Relaxed point defects in Sr2ZrTiN4 (P4/nmm)

Each is one defect in a periodic cell, named by the atoms that it adds and removes. Nearby atoms may have rearranged, and its site needn't be the most stable one. Unless it was free, the lattice is the bulk crystal's, which may come from another functional.

Ti in place of one N atom (N63Sr32Ti17Zr16, charge +6, atomic moments summing to 0.4 μB), loosely relaxed in r2SCAN:
128
Lattice="7.9133 7.9133 0 -7.9133 7.9133 0 0 0 16.0807" pbc="T T T"
N 1.047 6.937 0.011
N -2.934 10.876 -0.001
N 1.048 10.868 0.005
Ti -0.935 2.962 0.572
Ti -4.916 6.927 0.605
Ti -0.946 6.925 0.638
Ti 3.035 6.945 0.607
Ti -4.915 10.88 0.609
Ti -0.943 10.88 0.639
Ti 3.035 10.86 0.604
Ti -0.932 14.844 0.572
N -0.943 2.938 2.38
N 2.966 2.967 2.415
N -4.946 6.925 2.412
N 3.045 6.939 2.419
N 3.043 10.865 2.416
N -0.939 14.868 2.38
N -0.959 6.898 2.451
Sr -6.898 8.903 2.536
Sr -2.929 8.904 2.544
Sr 1.017 8.9 2.541
Sr 4.96 8.903 2.535
N -0.952 10.906 2.452
Sr -2.949 4.944 2.557
Sr 1.02 4.966 2.553
Sr 1.022 12.841 2.552
Sr -2.944 12.86 2.559
Sr -1.021 2.968 4.924
Sr 2.973 2.988 4.918
Sr -4.943 6.907 4.917
Sr 2.974 6.944 4.93
Sr 6.899 6.927 4.924
Sr 2.977 10.864 4.928
Sr -0.939 6.915 4.96
Sr -0.939 10.894 4.96
N 0.963 0.993 5.114
N -2.955 8.903 5.13
N 1.019 8.904 5.148
N -3.014 4.928 5.235
N 1.014 4.925 5.189
N 4.906 4.968 5.228
N 4.913 8.903 5.186
N 1.022 12.88 5.192
Zr 0.912 0.991 7.092
Zr -2.914 8.904 7.107
Zr 1.008 8.901 7.149
Zr -3.006 4.933 7.231
Zr 0.993 4.922 7.184
Zr 4.914 4.959 7.224
Zr 4.896 8.903 7.192
Zr 1 12.883 7.187
N -1.008 8.902 7.913
N 6.918 8.902 7.91
N 1.092 2.876 7.999
N -1.002 4.918 7.998
N 0.964 6.902 7.966
N -6.82 7.018 7.994
N -3.099 7.01 8.029
N -3.094 10.797 8.031
N 0.967 10.9 7.964
N -0.996 12.885 7.994
N 4.924 6.924 8.1
N 2.939 8.9 8.114
N 4.923 10.879 8.11
N 2.944 4.896 8.236
N -4.971 4.997 8.266
Zr -0.984 2.937 8.842
Zr -0.999 6.921 8.801
Zr 6.927 6.951 8.841
Zr -0.994 10.882 8.8
Zr 2.94 2.993 8.913
Zr -4.976 6.91 8.918
Zr 2.904 6.912 8.878
Zr 2.903 10.887 8.885
N -0.997 6.915 10.815
N -0.988 10.885 10.814
N -1.019 3.056 10.869
N 2.875 6.902 10.896
Sr 4.432 8.894 10.916
N 2.872 10.887 10.902
N -1.038 14.738 10.865
N -5.036 7.371 10.983
N -5.026 10.485 10.988
Sr -2.895 4.862 11.057
Sr 0.925 5.022 11.096
Sr 5.011 5.012 11.062
Sr -2.742 8.905 11.108
Sr 0.928 8.897 11.097
Sr 0.919 12.778 11.091
Ti -5.989 8.93 11.414
Sr -0.874 0.981 12.095
N -6.569 8.917 13.262
Sr 2.975 6.932 13.526
Sr -0.948 6.988 13.547
N 4.98 8.898 13.458
Sr 2.977 10.87 13.524
N -2.924 5.005 13.59
N 1.035 5.028 13.598
Sr -4.83 6.84 13.595
N -2.871 8.905 13.608
N 1.006 8.9 13.602
Sr -0.943 10.814 13.55
Sr -4.825 10.975 13.611
N -2.923 12.799 13.595
N 1.036 12.779 13.594
Sr -0.97 3.391 13.674
Sr -0.976 14.406 13.674
Ti -6.827 8.906 15.295
Ti 5.03 8.901 15.313
Ti -2.941 4.971 15.437
Ti 1.059 4.995 15.43
Ti -2.911 8.903 15.431
Ti 1.044 8.902 15.428
Ti -2.938 12.834 15.442
Ti 1.062 12.812 15.426
N -0.882 0.99 15.829
N 1.046 2.947 15.91
N -6.867 6.947 15.904
N -2.89 2.959 15.976
N -4.893 4.943 16.05
N -0.934 4.948 16.015
N 5.026 6.932 15.981
N -4.934 8.904 15.979
N 3.052 8.901 15.987
N -0.931 12.858 16.016
N 3.021 4.949 16.05
N -2.936 6.93 16.075
N -0.945 8.903 16.068

Ti in place of one Sr atom (N64Sr31Ti17Zr16, charge +2), loosely relaxed in r2SCAN:
128
Lattice="7.9133 7.9133 0 -7.9133 7.9133 0 0 0 16.0807" pbc="T T T"
N 2.948 8.882 0.011
N 0.968 10.859 0.02
Ti 2.939 2.939 0.596
Ti -1.018 2.954 0.601
Ti -4.961 6.895 0.601
Ti -1.01 6.903 0.629
Ti 6.894 6.894 0.641
Ti 2.95 10.864 0.648
Ti 2.944 6.903 0.65
Ti -1.011 10.856 0.652
N 2.933 2.936 2.42
N -1.008 2.963 2.423
N -4.952 6.903 2.424
Sr 0.988 0.987 2.547
N -1.021 6.894 2.452
N 2.951 6.901 2.473
N 6.912 6.912 2.457
N -1.011 10.861 2.474
N 2.971 10.885 2.472
Sr -2.975 4.937 2.585
Sr 0.977 4.946 2.581
Sr -2.971 8.892 2.582
Sr 0.98 8.891 2.593
Sr 4.924 8.895 2.6
Sr 0.98 12.836 2.601
Sr -2.973 12.85 2.597
Sr -0.997 2.986 4.989
Sr -4.931 6.92 4.988
Sr -0.996 6.912 4.992
Sr 2.953 6.937 5.014
Sr -4.924 10.896 5
Sr -0.985 10.875 5.015
Sr 2.954 10.864 5.015
Sr -0.968 14.856 4.996
N 1.026 1.028 5.081
N 0.956 4.981 5.208
N 4.995 5.004 5.24
N -2.928 8.864 5.207
N 0.973 8.895 5.218
N 4.923 8.93 5.229
N 1.02 12.833 5.23
N -2.976 4.942 5.372
Zr -6.876 8.949 7.087
Zr 0.97 4.983 7.232
Zr -2.933 8.882 7.232
Zr 0.979 8.893 7.247
Zr 4.999 4.999 7.259
Zr 4.942 8.932 7.253
Zr 1.019 12.853 7.253
Zr -2.967 4.946 7.4
N -0.937 1.007 7.879
N 1.022 2.989 7.945
N -6.906 6.974 7.887
N -4.925 8.933 7.94
N 2.992 4.981 7.987
N -2.932 10.904 7.99
N 0.988 6.931 8.126
N -0.984 8.9 8.111
N 2.967 8.905 8.055
N 0.991 10.877 8.07
N 5.022 6.982 8.203
N -0.932 12.932 8.194
N -2.92 2.943 8.29
N -0.972 4.905 8.258
N -4.969 4.99 8.28
N -3.01 6.941 8.271
Zr -4.916 10.908 8.836
Zr -0.834 2.837 8.917
Zr 2.98 6.94 8.895
Zr 7.033 7.032 8.873
Zr -5.074 7.077 8.92
Zr -0.975 10.891 8.895
Zr 2.957 10.87 8.949
Zr -0.988 6.925 8.969
N -4.731 11.094 10.833
N -0.428 2.353 10.918
N 2.999 6.944 10.921
N -5.559 7.477 10.921
N -0.971 10.904 10.921
Sr -2.981 4.968 11.022
N -1.02 6.89 10.982
N 3.005 10.913 10.97
N -0.693 15.131 11.003
Sr 1.107 4.922 11.07
Sr 4.944 4.945 11.064
Sr 0.969 8.881 11.115
Sr 4.899 8.853 11.106
Sr -3.004 9.016 11.071
Sr 0.943 12.808 11.106
Ti 0.643 0.649 11.424
N 0.836 0.836 13.39
Sr 2.952 2.951 13.415
Sr -0.959 2.904 13.481
N -2.99 4.923 13.535
Sr -1.01 6.903 13.512
Sr 2.938 6.912 13.529
Sr -5.009 6.953 13.481
Sr -1 10.85 13.529
Sr 2.951 10.867 13.531
N 0.981 4.918 13.575
N 4.918 4.918 13.611
Sr 6.824 6.824 13.612
N -2.994 8.896 13.577
N 0.974 8.887 13.62
N 4.91 8.873 13.605
N 0.957 12.824 13.607
Ti 0.934 0.935 15.352
Ti -2.987 4.927 15.381
Ti 0.966 4.915 15.4
Ti 4.905 4.905 15.439
Ti -2.999 8.88 15.401
Ti 0.966 8.88 15.44
Ti 4.914 8.883 15.428
Ti 0.969 12.826 15.431
N 0.949 2.906 15.948
N -5.011 8.862 15.947
N -1.015 4.923 16.033
N -2.994 6.898 16.039
N 6.917 8.868 16.005
N 4.925 10.865 16.049
N 2.951 12.837 16.045
N 0.955 14.828 16.004
N 2.93 4.912 16.072
N 0.969 6.897 16.074
N 4.924 6.895 16.071
N -1.019 8.882 16.069
N -3.003 10.844 16.077
N -1.019 12.834 16.068

Sr in place of one Zr atom (N128Sr65Ti32Zr31, charge -2), relaxed in r2SCAN:
256
Lattice="15.8266 0 0 0 15.8266 0 0 0 16.0807" pbc="T T T"
N 6.928 0.989 0.002
N 10.876 0.989 0.003
N 8.903 2.968 -0.002
N 6.931 4.951 0.012
N 10.873 4.951 0.012
N 0.989 6.929 0.003
N 4.951 6.931 0.011
N 12.854 6.932 0.012
N 0.989 10.877 0.003
N 4.951 10.874 0.011
N 12.854 10.873 0.012
N 6.931 12.855 0.012
N 10.873 12.854 0.012
N 8.903 14.837 -0.001
Ti 2.984 2.985 0.606
Ti 6.925 2.966 0.644
Ti 10.881 2.966 0.644
Ti 14.821 2.985 0.606
Ti 2.966 6.925 0.644
Ti 6.929 6.929 0.647
Ti 10.876 6.93 0.646
Ti 14.84 6.925 0.644
Ti 2.966 10.881 0.644
Ti 6.929 10.877 0.646
Ti 10.876 10.876 0.646
Ti 14.84 10.881 0.644
Ti 2.984 14.822 0.606
Ti 6.925 14.841 0.644
Ti 10.881 14.84 0.644
Ti 14.821 14.821 0.605
Sr 0.989 0.989 2.422
N 3.008 3.009 2.418
N 14.797 3.009 2.418
N 3.009 14.797 2.418
N 14.796 14.796 2.417
N 6.919 2.96 2.47
N 10.889 2.959 2.47
N 2.96 6.918 2.47
N 6.934 6.934 2.467
N 10.872 6.935 2.467
N 14.847 6.919 2.47
N 2.96 10.889 2.47
N 6.934 10.873 2.467
N 10.871 10.872 2.467
N 14.848 10.888 2.47
N 6.918 14.847 2.47
N 10.889 14.847 2.47
Sr 4.932 0.99 2.583
Sr 8.903 0.989 2.593
Sr 12.875 0.99 2.583
Sr 0.989 4.932 2.583
Sr 4.946 4.946 2.578
Sr 8.903 4.94 2.582
Sr 12.859 4.947 2.578
Sr 0.99 8.903 2.592
Sr 4.94 8.903 2.582
Sr 8.902 8.903 2.581
Sr 12.866 8.903 2.582
Sr 0.99 12.875 2.583
Sr 4.946 12.86 2.578
Sr 8.903 12.866 2.582
Sr 12.859 12.858 2.578
N 0.988 0.987 4.797
Sr 2.907 2.906 4.938
Sr 14.897 2.908 4.937
Sr 2.904 14.899 4.938
Sr 14.9 14.898 4.937
Sr 6.893 2.961 5.016
Sr 10.913 2.963 5.016
Sr 2.962 6.893 5.016
Sr 6.927 6.927 4.992
Sr 10.877 6.927 4.991
Sr 14.844 6.894 5.016
Sr 2.963 10.913 5.016
Sr 6.926 10.878 4.991
Sr 10.879 10.878 4.991
Sr 14.842 10.912 5.016
Sr 6.895 14.844 5.016
Sr 10.911 14.843 5.016
N 4.886 0.989 5.221
N 8.906 0.99 5.185
N 12.923 0.99 5.222
N 0.99 4.885 5.221
N 8.902 4.947 5.166
N 4.979 4.978 5.156
N 12.826 4.979 5.155
N 0.99 8.904 5.185
N 4.948 8.902 5.166
N 8.902 8.902 5.164
N 12.856 8.901 5.166
N 4.98 12.826 5.155
N 12.825 12.825 5.155
N 0.99 12.92 5.222
N 8.902 12.856 5.166
Sr 0.985 0.989 7.208
Zr 8.903 0.989 7.211
Zr 4.957 4.956 7.186
Zr 8.902 4.957 7.194
Zr 12.848 4.957 7.186
Zr 0.99 8.903 7.21
Zr 4.957 8.902 7.194
Zr 8.901 8.902 7.19
Zr 12.847 8.902 7.194
Zr 4.957 12.849 7.186
Zr 8.902 12.848 7.194
Zr 12.848 12.847 7.185
Zr 4.932 0.989 7.272
Zr 12.873 0.989 7.273
Zr 0.989 4.932 7.273
Zr 0.989 12.873 7.273
N 4.981 3.001 8.003
N 8.903 2.975 8.003
N 12.823 3.003 8
N 3.002 4.981 8.001
N 6.94 4.964 8.04
N 10.865 4.966 8.04
N 14.803 4.983 8
N 4.965 6.939 8.038
N 8.902 6.934 8.021
N 12.839 6.94 8.04
N 2.976 8.902 8.004
N 6.933 8.902 8.022
N 10.87 8.903 8.019
N 14.83 8.902 8
N 4.965 10.866 8.038
N 8.902 10.871 8.02
N 12.84 10.865 8.04
N 3.002 12.824 8.002
N 6.939 12.84 8.039
N 10.865 12.839 8.038
N 14.803 12.822 8
N 4.981 14.804 8.002
N 8.903 14.83 8.003
N 12.823 14.802 7.999
N 6.93 0.989 8.068
N 10.876 0.989 8.071
N 0.99 6.93 8.07
N 0.99 10.875 8.07
N 3.117 0.989 8.404
N 14.683 0.989 8.415
N 0.988 3.12 8.409
N 0.988 14.686 8.408
Zr 6.932 2.984 8.859
Zr 10.873 2.985 8.859
Zr 2.985 6.931 8.859
Zr 6.932 6.932 8.864
Zr 10.872 6.933 8.864
Zr 14.82 6.932 8.859
Zr 2.985 10.873 8.859
Zr 6.932 10.873 8.864
Zr 10.872 10.872 8.864
Zr 14.82 10.873 8.858
Zr 6.932 14.821 8.859
Zr 10.873 14.819 8.859
Zr 3.013 3.013 8.96
Zr 14.79 3.015 8.961
Zr 3.013 14.792 8.96
Zr 14.79 14.79 8.961
Sr 0.988 0.989 10.946
N 6.946 2.986 10.889
N 10.859 2.987 10.889
N 2.987 6.944 10.889
N 6.939 6.94 10.896
N 10.864 6.941 10.896
N 14.818 6.946 10.888
N 2.987 10.86 10.889
N 6.94 10.865 10.896
N 10.863 10.864 10.896
N 14.819 10.859 10.888
N 6.944 14.819 10.888
N 10.861 14.817 10.888
Sr 4.933 0.99 11.044
Sr 12.871 0.989 11.043
N 3.055 3.054 10.983
N 14.748 3.058 10.985
Sr 0.988 4.934 11.044
Sr 0.989 12.872 11.044
N 14.748 14.746 10.984
N 3.056 14.751 10.983
Sr 8.903 0.988 11.061
Sr 4.969 4.968 11.091
Sr 8.902 4.952 11.075
Sr 12.835 4.97 11.091
Sr 0.989 8.902 11.061
Sr 4.951 8.903 11.074
Sr 8.901 8.902 11.076
Sr 12.853 8.903 11.074
Sr 4.969 12.836 11.091
Sr 12.835 12.834 11.091
Sr 8.902 12.855 11.074
Sr 2.97 2.97 13.498
Sr 6.92 2.964 13.487
Sr 10.884 2.965 13.487
Sr 14.833 2.971 13.498
Sr 2.964 6.92 13.487
Sr 6.932 6.932 13.498
Sr 10.871 6.933 13.498
Sr 14.84 6.921 13.487
Sr 2.964 10.884 13.487
Sr 6.931 10.873 13.498
Sr 10.871 10.871 13.497
Sr 14.84 10.884 13.487
Sr 2.97 14.834 13.498
Sr 6.92 14.84 13.487
Sr 10.884 14.84 13.486
Sr 14.833 14.833 13.498
N 0.987 0.988 13.57
N 4.968 0.988 13.596
N 8.902 0.989 13.606
N 12.835 0.988 13.596
N 8.901 4.948 13.61
N 0.988 4.969 13.596
N 4.976 4.976 13.61
N 12.826 4.978 13.61
N 0.988 8.902 13.606
N 4.948 8.902 13.61
N 8.9 8.902 13.606
N 12.855 8.902 13.61
N 0.988 12.835 13.596
N 4.976 12.828 13.609
N 12.826 12.826 13.609
N 8.901 12.856 13.61
Ti 0.988 0.989 15.393
Ti 4.952 0.989 15.416
Ti 8.902 0.989 15.432
Ti 12.851 0.989 15.415
Ti 8.902 4.946 15.434
Ti 0.988 4.953 15.416
Ti 4.96 4.96 15.429
Ti 12.844 4.961 15.429
Ti 0.989 8.902 15.432
Ti 4.946 8.902 15.434
Ti 8.901 8.902 15.431
Ti 12.857 8.902 15.434
Ti 4.959 12.845 15.429
Ti 12.844 12.844 15.429
Ti 0.989 12.852 15.416
Ti 8.902 12.858 15.434
N 2.975 0.989 16.047
N 14.828 0.989 16.048
N 0.989 2.976 16.047
N 4.96 2.974 16.046
N 12.845 2.975 16.045
N 2.974 4.96 16.046
N 14.83 4.961 16.045
N 2.974 12.846 16.045
N 14.83 12.845 16.044
N 0.989 14.829 16.047
N 4.96 14.831 16.046
N 12.845 14.83 16.044
N 8.902 6.928 16.071
N 2.968 8.903 16.079
N 6.927 8.903 16.072
N 10.876 8.903 16.071
N 14.837 8.903 16.078
N 8.902 10.877 16.071
